Relaxed structures from a DFT study of the reaction AsH3(g) → AsH2* + H* (dissociative adsorption; AsH2 goes to the Si atom and H to the Sb atom) at the two atoms of one dimer (bare Si and bare Sb) on clean Si(001)-2×1

They can include metastable forms and reference structures, such as a clean host or a free molecule. Learned potentials proposed many of the starting structures, and made any amorphous part.

A slab (AsH35SbSi111, net moment 1 μB), relaxed in r2SCAN+rVV10 with the first 64 atoms held:
148
Lattice="15.3748 0 0 0 15.3748 0 0 0 25" pbc="T T F"
H 1.922 0.789 6
H 5.766 0.789 6
H 9.609 0.789 6
H 13.453 0.789 6
H 1.922 3.055 6
H 5.766 3.055 6
H 9.609 3.055 6
H 13.453 3.055 6
H 1.922 4.633 6
H 5.766 4.633 6
H 9.609 4.633 6
H 13.453 4.633 6
H 1.922 6.899 6
H 5.766 6.899 6
H 9.609 6.899 6
H 13.453 6.899 6
H 1.922 8.476 6
H 5.766 8.476 6
H 9.609 8.476 6
H 13.453 8.476 6
H 1.922 10.742 6
H 5.766 10.742 6
H 9.609 10.742 6
H 13.453 10.742 6
H 1.922 12.32 6
H 5.766 12.32 6
H 9.609 12.32 6
H 13.453 12.32 6
H 1.922 14.586 6
H 5.766 14.586 6
H 9.609 14.586 6
H 13.453 14.586 6
Si 1.922 1.922 6.968
Si 5.766 1.922 6.968
Si 9.609 1.922 6.968
Si 13.453 1.922 6.968
Si 1.922 5.766 6.968
Si 5.766 5.766 6.968
Si 9.609 5.766 6.968
Si 13.453 5.766 6.968
Si 1.922 9.609 6.968
Si 5.766 9.609 6.968
Si 9.609 9.609 6.968
Si 13.453 9.609 6.968
Si 1.922 13.453 6.968
Si 5.766 13.453 6.968
Si 9.609 13.453 6.968
Si 13.453 13.453 6.968
Si 0 1.922 8.327
Si 3.844 1.922 8.327
Si 7.687 1.922 8.327
Si 11.531 1.922 8.327
Si 0 5.766 8.327
Si 3.844 5.766 8.327
Si 7.687 5.766 8.327
Si 11.531 5.766 8.327
Si 0 9.609 8.327
Si 3.844 9.609 8.327
Si 7.687 9.609 8.327
Si 11.531 9.609 8.327
Si 0 13.453 8.327
Si 3.844 13.453 8.327
Si 7.687 13.453 8.327
Si 11.531 13.453 8.327
Si 3.91 0.001 9.684
Si 11.59 0.001 9.683
Si 15.359 0 9.686
Si 3.867 3.843 9.684
Si 7.632 3.845 9.686
Si 11.545 3.842 9.682
Si 15.316 3.842 9.675
Si 3.907 7.686 9.685
Si 7.657 7.688 9.681
Si 11.578 7.686 9.685
Si 15.355 7.687 9.686
Si 3.866 11.532 9.685
Si 7.636 11.531 9.691
Si 11.545 11.532 9.685
Si 15.315 11.534 9.678
Si 7.669 15.372 9.684
Si 1.954 0.001 10.943
Si 1.894 3.843 10.934
Si 1.951 7.687 10.943
Si 9.615 7.675 10.941
Si 1.894 11.532 10.937
Si 9.634 15.373 10.941
Si 9.587 3.848 10.952
Si 9.589 11.52 10.966
Si 5.795 0.005 11.145
Si 13.48 0.001 11.138
Si 5.743 3.844 11.143
Si 13.43 3.838 11.123
Si 13.471 7.69 11.134
Si 5.742 11.532 11.144
Si 13.428 11.542 11.129
Si 5.79 7.683 11.151
Si 1.923 1.927 12.267
Si 9.6 1.915 12.259
Si 1.923 5.76 12.266
Si 9.568 5.774 12.271
Si 1.922 9.612 12.268
Si 9.575 9.58 12.271
Si 1.925 13.451 12.267
Si 9.615 13.455 12.277
Si 13.446 1.925 12.54
Si 13.461 5.758 12.525
Si 13.466 9.622 12.529
Si 13.452 13.457 12.55
Si 5.781 1.927 12.556
Si 5.785 5.757 12.56
Si 5.771 9.612 12.553
Si 5.769 13.457 12.55
Si 11.407 5.773 13.717
Si 11.422 9.606 13.739
Si 3.742 1.823 13.802
Si 11.398 1.827 13.753
Si 0.098 2.031 13.793
Si 7.806 2.056 13.822
Si 0.101 5.657 13.794
Si 7.812 5.659 13.817
Si 3.743 5.869 13.8
Si 3.739 9.506 13.8
Si 0.105 9.726 13.801
Si 7.801 9.673 13.803
Si 0.106 13.346 13.798
Si 7.796 13.371 13.806
Si 3.74 13.56 13.803
Si 11.435 13.596 13.819
Si 0.988 0.003 14.527
Si 8.685 0.026 14.53
Si 0.981 7.69 14.527
Si 2.855 11.533 14.541
Si 10.506 11.596 14.528
Si 2.856 3.847 14.551
Si 10.631 3.814 14.757
Si 8.304 7.672 14.916
Si 10.912 0.038 15.248
Si 3.203 7.688 15.248
Si 8.297 11.53 15.218
Si 3.208 0.005 15.252
Si 0.614 3.843 15.261
Si 8.283 3.851 15.332
Si 0.627 11.537 15.265
Sb 10.907 7.687 15.43
H 13.418 3.836 16.608
As 11.923 3.736 16.807
H 11.812 2.443 17.555
H 11.697 4.729 17.907

A slab (AsH35SbSi111, net moment 1 μB), relaxed in r2SCAN+rVV10 with the first 64 atoms held:
148
Lattice="15.3748 0 0 0 15.3748 0 0 0 25" pbc="T T F"
H 1.922 0.789 6
H 5.766 0.789 6
H 9.609 0.789 6
H 13.453 0.789 6
H 1.922 3.055 6
H 5.766 3.055 6
H 9.609 3.055 6
H 13.453 3.055 6
H 1.922 4.633 6
H 5.766 4.633 6
H 9.609 4.633 6
H 13.453 4.633 6
H 1.922 6.899 6
H 5.766 6.899 6
H 9.609 6.899 6
H 13.453 6.899 6
H 1.922 8.476 6
H 5.766 8.476 6
H 9.609 8.476 6
H 13.453 8.476 6
H 1.922 10.742 6
H 5.766 10.742 6
H 9.609 10.742 6
H 13.453 10.742 6
H 1.922 12.32 6
H 5.766 12.32 6
H 9.609 12.32 6
H 13.453 12.32 6
H 1.922 14.586 6
H 5.766 14.586 6
H 9.609 14.586 6
H 13.453 14.586 6
Si 1.922 1.922 6.968
Si 5.766 1.922 6.968
Si 9.609 1.922 6.968
Si 13.453 1.922 6.968
Si 1.922 5.766 6.968
Si 5.766 5.766 6.968
Si 9.609 5.766 6.968
Si 13.453 5.766 6.968
Si 1.922 9.609 6.968
Si 5.766 9.609 6.968
Si 9.609 9.609 6.968
Si 13.453 9.609 6.968
Si 1.922 13.453 6.968
Si 5.766 13.453 6.968
Si 9.609 13.453 6.968
Si 13.453 13.453 6.968
Si 0 1.922 8.327
Si 3.844 1.922 8.327
Si 7.687 1.922 8.327
Si 11.531 1.922 8.327
Si 0 5.766 8.327
Si 3.844 5.766 8.327
Si 7.687 5.766 8.327
Si 11.531 5.766 8.327
Si 0 9.609 8.327
Si 3.844 9.609 8.327
Si 7.687 9.609 8.327
Si 11.531 9.609 8.327
Si 0 13.453 8.327
Si 3.844 13.453 8.327
Si 7.687 13.453 8.327
Si 11.531 13.453 8.327
Si 3.9 0.002 9.681
Si 7.665 0.001 9.688
Si 15.342 -0.001 9.694
Si 3.873 3.843 9.688
Si 7.643 3.843 9.692
Si 11.55 3.845 9.684
Si 15.329 3.841 9.671
Si 3.897 7.686 9.676
Si 7.657 7.688 9.676
Si 11.579 7.688 9.684
Si 15.349 7.689 9.689
Si 3.864 11.532 9.682
Si 7.642 11.53 9.683
Si 11.56 11.529 9.679
Si 15.327 11.533 9.67
Si 11.563 15.373 9.702
Si 1.945 0.003 10.94
Si 1.901 3.841 10.939
Si 1.946 7.684 10.941
Si 9.616 7.668 10.937
Si 1.898 11.534 10.94
Si 9.601 11.53 10.947
Si 9.605 0.012 10.984
Si 9.599 3.833 10.964
Si 5.784 0.018 11.137
Si 5.75 3.838 11.147
Si 13.447 3.829 11.112
Si 5.781 7.674 11.13
Si 13.463 7.69 11.146
Si 5.748 11.539 11.129
Si 13.449 11.545 11.119
Si 13.459 0 11.157
Si 9.623 9.59 12.244
Si 1.929 1.923 12.271
Si 9.595 1.929 12.322
Si 1.931 5.763 12.268
Si 9.574 5.766 12.266
Si 1.924 9.609 12.262
Si 9.636 13.443 12.284
Si 1.919 13.456 12.267
Si 13.488 5.744 12.518
Si 5.743 9.611 12.515
Si 13.479 9.633 12.531
Si 5.743 13.462 12.53
Si 5.79 1.925 12.571
Si 13.458 1.935 12.553
Si 5.782 5.762 12.551
Si 13.451 13.442 12.558
Si 11.433 5.584 13.683
Si 7.78 9.593 13.742
Si 11.429 9.829 13.726
Si 3.749 1.82 13.801
Si 11.435 1.942 13.805
Si 0.111 2.036 13.801
Si 7.807 2.074 13.843
Si 0.117 5.645 13.806
Si 7.809 5.644 13.807
Si 3.75 5.867 13.798
Si 3.736 9.503 13.798
Si 0.116 9.726 13.804
Si 0.107 13.344 13.802
Si 11.422 13.379 13.807
Si 7.762 13.505 13.786
Si 3.732 13.571 13.804
Si 0.986 0.003 14.534
Si 2.859 3.843 14.543
Si 0.987 7.685 14.53
Si 2.861 11.537 14.534
Si 8.751 11.557 14.553
Si 8.507 0.066 14.832
Si 10.812 15.355 14.885
Si 10.625 3.807 14.954
Si 8.235 7.647 14.975
Sb 10.87 7.684 15.053
Si 3.213 7.683 15.25
Si 3.21 0.01 15.261
Si 0.633 3.839 15.274
Si 8.241 3.873 15.34
Si 0.639 11.535 15.266
Si 10.972 11.558 15.267
H 7.795 7.714 16.397
As 11.975 7.637 17.438
H 11.212 8.892 17.827
H 10.863 6.743 17.958

A slab (AsH35SbSi111, net moment 1 μB), relaxed in r2SCAN+rVV10 with the first 64 atoms held:
148
Lattice="15.3748 0 0 0 15.3748 0 0 0 25" pbc="T T F"
H 1.922 0.789 6
H 5.766 0.789 6
H 9.609 0.789 6
H 13.453 0.789 6
H 1.922 3.055 6
H 5.766 3.055 6
H 9.609 3.055 6
H 13.453 3.055 6
H 1.922 4.633 6
H 5.766 4.633 6
H 9.609 4.633 6
H 13.453 4.633 6
H 1.922 6.899 6
H 5.766 6.899 6
H 9.609 6.899 6
H 13.453 6.899 6
H 1.922 8.476 6
H 5.766 8.476 6
H 9.609 8.476 6
H 13.453 8.476 6
H 1.922 10.742 6
H 5.766 10.742 6
H 9.609 10.742 6
H 13.453 10.742 6
H 1.922 12.32 6
H 5.766 12.32 6
H 9.609 12.32 6
H 13.453 12.32 6
H 1.922 14.586 6
H 5.766 14.586 6
H 9.609 14.586 6
H 13.453 14.586 6
Si 1.922 1.922 6.968
Si 5.766 1.922 6.968
Si 9.609 1.922 6.968
Si 13.453 1.922 6.968
Si 1.922 5.766 6.968
Si 5.766 5.766 6.968
Si 9.609 5.766 6.968
Si 13.453 5.766 6.968
Si 1.922 9.609 6.968
Si 5.766 9.609 6.968
Si 9.609 9.609 6.968
Si 13.453 9.609 6.968
Si 1.922 13.453 6.968
Si 5.766 13.453 6.968
Si 9.609 13.453 6.968
Si 13.453 13.453 6.968
Si 0 1.922 8.327
Si 3.844 1.922 8.327
Si 7.687 1.922 8.327
Si 11.531 1.922 8.327
Si 0 5.766 8.327
Si 3.844 5.766 8.327
Si 7.687 5.766 8.327
Si 11.531 5.766 8.327
Si 0 9.609 8.327
Si 3.844 9.609 8.327
Si 7.687 9.609 8.327
Si 11.531 9.609 8.327
Si 0 13.453 8.327
Si 3.844 13.453 8.327
Si 7.687 13.453 8.327
Si 11.531 13.453 8.327
Si 3.9 0.002 9.679
Si 7.668 0.002 9.684
Si 11.576 -0.001 9.694
Si 15.345 0 9.692
Si 3.869 3.843 9.689
Si 7.637 3.844 9.691
Si 11.544 3.842 9.69
Si 15.322 3.84 9.674
Si 3.899 7.687 9.678
Si 7.657 7.687 9.677
Si 11.579 7.689 9.685
Si 15.349 7.689 9.688
Si 3.863 11.532 9.682
Si 7.642 11.53 9.683
Si 11.56 11.529 9.68
Si 15.324 11.534 9.673
Si 1.947 0.003 10.939
Si 1.897 3.841 10.94
Si 1.946 7.686 10.94
Si 9.615 7.668 10.938
Si 1.897 11.535 10.94
Si 9.601 11.527 10.947
Si 9.617 0.013 10.965
Si 9.586 3.835 10.969
Si 5.787 0.017 11.13
Si 5.748 3.839 11.148
Si 13.441 3.822 11.122
Si 5.783 7.675 11.133
Si 13.465 7.69 11.145
Si 5.749 11.538 11.128
Si 13.446 11.552 11.126
Si 13.466 0.001 11.158
Si 9.623 9.589 12.249
Si 1.926 1.922 12.271
Si 9.627 1.921 12.318
Si 1.93 5.764 12.266
Si 9.58 5.767 12.271
Si 1.925 9.61 12.261
Si 9.667 13.449 12.268
Si 1.921 13.457 12.267
Si 13.492 5.744 12.516
Si 5.746 9.612 12.519
Si 13.481 9.633 12.529
Si 5.745 13.466 12.523
Si 5.788 1.919 12.566
Si 13.442 1.925 12.568
Si 5.784 5.762 12.554
Si 13.439 13.451 12.567
Si 11.442 5.576 13.687
Si 11.433 9.827 13.725
Si 3.748 1.816 13.8
Si 11.421 1.857 13.83
Si 0.106 2.031 13.802
Si 0.119 5.645 13.806
Si 7.814 5.653 13.809
Si 3.749 5.868 13.795
Si 3.737 9.503 13.798
Si 7.782 9.6 13.754
Si 0.117 9.725 13.805
Si 0.105 13.349 13.8
Si 7.775 13.5 13.765
Si 11.411 13.475 13.828
Si 3.736 13.572 13.803
Si 7.802 2.079 13.851
Si 0.99 0.003 14.537
Si 8.774 0.084 14.539
Si 2.863 3.842 14.539
Si 0.988 7.684 14.531
Si 2.863 11.538 14.532
Si 8.792 11.562 14.531
Si 10.669 3.777 14.941
Si 8.243 7.651 14.981
Sb 10.876 7.684 15.056
Si 10.997 11.59 15.231
Si 10.978 15.355 15.204
Si 3.216 0.008 15.265
Si 0.638 3.836 15.27
Si 8.291 3.875 15.327
Si 3.215 7.684 15.251
Si 0.642 11.539 15.261
H 7.804 7.711 16.405
As 11.951 7.664 17.455
H 11.06 6.497 17.848
H 10.926 8.672 17.945

A slab (AsH35SbSi111, net moment 1 μB), relaxed in r2SCAN+rVV10 with the first 64 atoms held:
148
Lattice="15.3748 0 0 0 15.3748 0 0 0 25" pbc="T T F"
H 1.922 0.789 6
H 5.766 0.789 6
H 9.609 0.789 6
H 13.453 0.789 6
H 1.922 3.055 6
H 5.766 3.055 6
H 9.609 3.055 6
H 13.453 3.055 6
H 1.922 4.633 6
H 5.766 4.633 6
H 9.609 4.633 6
H 13.453 4.633 6
H 1.922 6.899 6
H 5.766 6.899 6
H 9.609 6.899 6
H 13.453 6.899 6
H 1.922 8.476 6
H 5.766 8.476 6
H 9.609 8.476 6
H 13.453 8.476 6
H 1.922 10.742 6
H 5.766 10.742 6
H 9.609 10.742 6
H 13.453 10.742 6
H 1.922 12.32 6
H 5.766 12.32 6
H 9.609 12.32 6
H 13.453 12.32 6
H 1.922 14.586 6
H 5.766 14.586 6
H 9.609 14.586 6
H 13.453 14.586 6
Si 1.922 1.922 6.968
Si 5.766 1.922 6.968
Si 9.609 1.922 6.968
Si 13.453 1.922 6.968
Si 1.922 5.766 6.968
Si 5.766 5.766 6.968
Si 9.609 5.766 6.968
Si 13.453 5.766 6.968
Si 1.922 9.609 6.968
Si 5.766 9.609 6.968
Si 9.609 9.609 6.968
Si 13.453 9.609 6.968
Si 1.922 13.453 6.968
Si 5.766 13.453 6.968
Si 9.609 13.453 6.968
Si 13.453 13.453 6.968
Si 0 1.922 8.327
Si 3.844 1.922 8.327
Si 7.687 1.922 8.327
Si 11.531 1.922 8.327
Si 0 5.766 8.327
Si 3.844 5.766 8.327
Si 7.687 5.766 8.327
Si 11.531 5.766 8.327
Si 0 9.609 8.327
Si 3.844 9.609 8.327
Si 7.687 9.609 8.327
Si 11.531 9.609 8.327
Si 0 13.453 8.327
Si 3.844 13.453 8.327
Si 7.687 13.453 8.327
Si 11.531 13.453 8.327
Si 3.907 0 9.683
Si 7.674 0 9.689
Si 11.585 0 9.691
Si 15.358 0 9.689
Si 3.865 3.842 9.683
Si 7.635 3.844 9.688
Si 11.545 3.844 9.687
Si 15.323 3.84 9.675
Si 3.902 7.687 9.68
Si 7.652 7.687 9.672
Si 11.581 7.687 9.679
Si 15.36 7.687 9.683
Si 3.865 11.532 9.683
Si 7.636 11.531 9.69
Si 11.544 11.531 9.687
Si 15.323 11.535 9.676
Si 1.954 -0.001 10.946
Si 1.898 3.839 10.941
Si 1.949 7.686 10.945
Si 9.616 7.689 10.922
Si 1.898 11.534 10.941
Si 9.634 0 10.965
Si 9.588 3.844 10.964
Si 9.589 11.533 10.968
Si 5.794 -0.001 11.142
Si 13.478 -0.001 11.147
Si 5.741 3.836 11.139
Si 13.435 3.822 11.123
Si 5.784 7.687 11.139
Si 13.474 7.687 11.129
Si 5.741 11.539 11.139
Si 13.435 11.552 11.123
Si 1.922 1.921 12.272
Si 9.605 1.924 12.297
Si 1.928 5.761 12.264
Si 9.568 5.789 12.251
Si 1.929 9.612 12.264
Si 9.57 9.588 12.254
Si 1.922 13.452 12.272
Si 9.608 13.455 12.3
Si 5.765 5.758 12.539
Si 13.509 5.75 12.51
Si 5.766 9.616 12.539
Si 13.508 9.624 12.51
Si 5.767 1.917 12.553
Si 13.455 1.92 12.557
Si 5.767 13.458 12.554
Si 13.453 13.453 12.559
Si 11.448 5.649 13.671
Si 11.448 9.729 13.672
Si 3.74 1.812 13.804
Si 11.431 1.786 13.818
Si 0.109 2.028 13.805
Si 7.786 2.018 13.818
Si 0.126 5.645 13.81
Si 7.795 5.675 13.788
Si 3.742 5.864 13.795
Si 3.742 9.511 13.794
Si 0.126 9.727 13.808
Si 7.795 9.701 13.788
Si 0.109 13.344 13.804
Si 7.786 13.356 13.819
Si 3.739 13.561 13.804
Si 11.428 13.581 13.818
Si 2.859 3.838 14.538
Si 0.991 7.686 14.529
Si 2.858 11.536 14.539
Si 0.987 15.373 14.537
Si 8.665 -0.001 14.56
Si 10.49 3.748 14.579
Si 10.504 11.619 14.61
Si 8.134 7.688 14.954
Sb 10.777 7.686 15.106
Si 3.215 7.688 15.241
Si 3.21 0 15.26
Si 0.635 3.834 15.275
Si 8.264 3.856 15.266
Si 0.633 11.537 15.274
Si 8.265 11.517 15.268
Si 10.893 15.373 15.272
H 7.712 7.686 16.385
As 11.932 7.698 17.476
H 11.145 8.947 17.842
H 10.833 6.804 18.025
